Relaxed crystal structures

Eu2H3Br (P-3m1), relaxed in r2SCAN:
{"group": "P-3m1", "cell": {"a": 4.06, "c": 7.078}, "sites": [["Eu", "2d", "1/3", "2/3", 0.1903], ["H", "1a", 0, 0, 0], ["H", "2d", "1/3", "2/3", 0.8521], ["Br", "1b", 0, 0, 0.5]]}

HfTl (P-3m1), relaxed in r2SCAN:
{"group": "P-3m1", "cell": {"a": 3.265, "c": 16.211}, "sites": [["Hf", "1a", 0, 0, 0], ["Hf", "2d", "1/3", "2/3", 0.1511], ["Tl", "2d", "1/3", "2/3", 0.688], ["Tl", "1b", 0, 0, 0.5]]}

MgZr (P-3m1), relaxed in r2SCAN:
{"group": "P-3m1", "cell": {"a": 3.208, "c": 15.621}, "sites": [["Zr", "1a", 0, 0, 0], ["Zr", "2d", "1/3", "2/3", 0.1633], ["Mg", "2d", "1/3", "2/3", 0.6663], ["Mg", "1b", 0, 0, 0.5]]}

CsZr2As3 (P-3m1), relaxed in r2SCAN:
{"group": "P-3m1", "cell": {"a": 3.938, "c": 11.669}, "sites": [["As", "1a", 0, 0, 0], ["Zr", "2d", "1/3", "2/3", 0.1418], ["As", "2d", "1/3", "2/3", 0.735], ["Cs", "1b", 0, 0, 0.5]]}

Y5I (P-3m1), relaxed in r2SCAN:
{"group": "P-3m1", "cell": {"a": 3.735, "c": 16.445}, "sites": [["Y", "1a", 0, 0, 0], ["Y", "2d", "1/3", "2/3", 0.1828], ["Y", "2d", "1/3", "2/3", 0.6501], ["I", "1b", 0, 0, 0.5]]}

Y5Cl (P-3m1), relaxed in r2SCAN:
{"group": "P-3m1", "cell": {"a": 3.65, "c": 15.756}, "sites": [["Y", "1a", 0, 0, 0], ["Y", "2d", "1/3", "2/3", 0.1895], ["Y", "2d", "1/3", "2/3", 0.634], ["Cl", "1b", 0, 0, 0.5]]}

La5I (P-3m1), relaxed in r2SCAN:
{"group": "P-3m1", "cell": {"a": 3.919, "c": 17.147}, "sites": [["La", "1a", 0, 0, 0], ["La", "2d", "1/3", "2/3", 0.1783], ["La", "2d", "1/3", "2/3", 0.6509], ["I", "1b", 0, 0, 0.5]]}

LiY3Br2 (P-3m1), relaxed in r2SCAN:
{"group": "P-3m1", "cell": {"a": 3.732, "c": 13.326}, "sites": [["Y", "1a", 0, 0, 0], ["Y", "2d", "1/3", "2/3", 0.209], ["Br", "2d", "1/3", "2/3", 0.6204], ["Li", "1b", 0, 0, 0.5]]}

AgHg (P-3m1), relaxed in r2SCAN:
{"group": "P-3m1", "cell": {"a": 3.101, "c": 14.977}, "sites": [["Ag", "1a", 0, 0, 0], ["Ag", "2d", "1/3", "2/3", 0.1481], ["Hg", "2d", "1/3", "2/3", 0.6903], ["Hg", "1b", 0, 0, 0.5]]}

NaLa (P-3m1), relaxed in r2SCAN:
{"group": "P-3m1", "cell": {"a": 3.699, "c": 18.891}, "sites": [["La", "1a", 0, 0, 0], ["La", "2d", "1/3", "2/3", 0.1589], ["Na", "2d", "1/3", "2/3", 0.6663], ["Na", "1b", 0, 0, 0.5]]}

Na3La2Th (P-3m1), relaxed in r2SCAN:
{"group": "P-3m1", "cell": {"a": 3.651, "c": 18.921}, "sites": [["Th", "1a", 0, 0, 0], ["La", "2d", "1/3", "2/3", 0.1513], ["Na", "2d", "1/3", "2/3", 0.6696], ["Na", "1b", 0, 0, 0.5]]}

Na3Y2Th (P-3m1), relaxed in r2SCAN:
{"group": "P-3m1", "cell": {"a": 3.613, "c": 18.241}, "sites": [["Th", "1a", 0, 0, 0], ["Y", "2d", "1/3", "2/3", 0.1527], ["Na", "2d", "1/3", "2/3", 0.6741], ["Na", "1b", 0, 0, 0.5]]}

Na3Ce2Th (P-3m1), relaxed in r2SCAN:
{"group": "P-3m1", "cell": {"a": 3.577, "c": 18.621}, "sites": [["Th", "1a", 0, 0, 0], ["Ce", "2d", "1/3", "2/3", 0.1519], ["Na", "2d", "1/3", "2/3", 0.6712], ["Na", "1b", 0, 0, 0.5]]}

NaLa (P-3m1), relaxed in r2SCAN:
{"group": "P-3m1", "cell": {"a": 3.726, "c": 37.351}, "sites": [["La", "2d", "1/3", "2/3", 0.0411], ["La", "2c", 0, 0, 0.1234], ["La", "2d", "1/3", "2/3", 0.7972], ["Na", "2d", "1/3", "2/3", 0.2916], ["Na", "2c", 0, 0, 0.3762], ["Na", "2d", "1/3", "2/3", 0.5414]]}

NaLa (P4/nmm), relaxed in r2SCAN:
{"group": "P4/nmm", "origin": 2, "cell": {"a": 3.676, "c": 33.074}, "sites": [["La", "2c", 0.25, 0.25, 0.0426], ["La", "2c", 0.25, 0.25, 0.8767], ["La", "2c", 0.25, 0.25, 0.2011], ["Na", "2c", 0.25, 0.25, 0.7086], ["Na", "2c", 0.25, 0.25, 0.3756], ["Na", "2c", 0.25, 0.25, 0.5416]]}
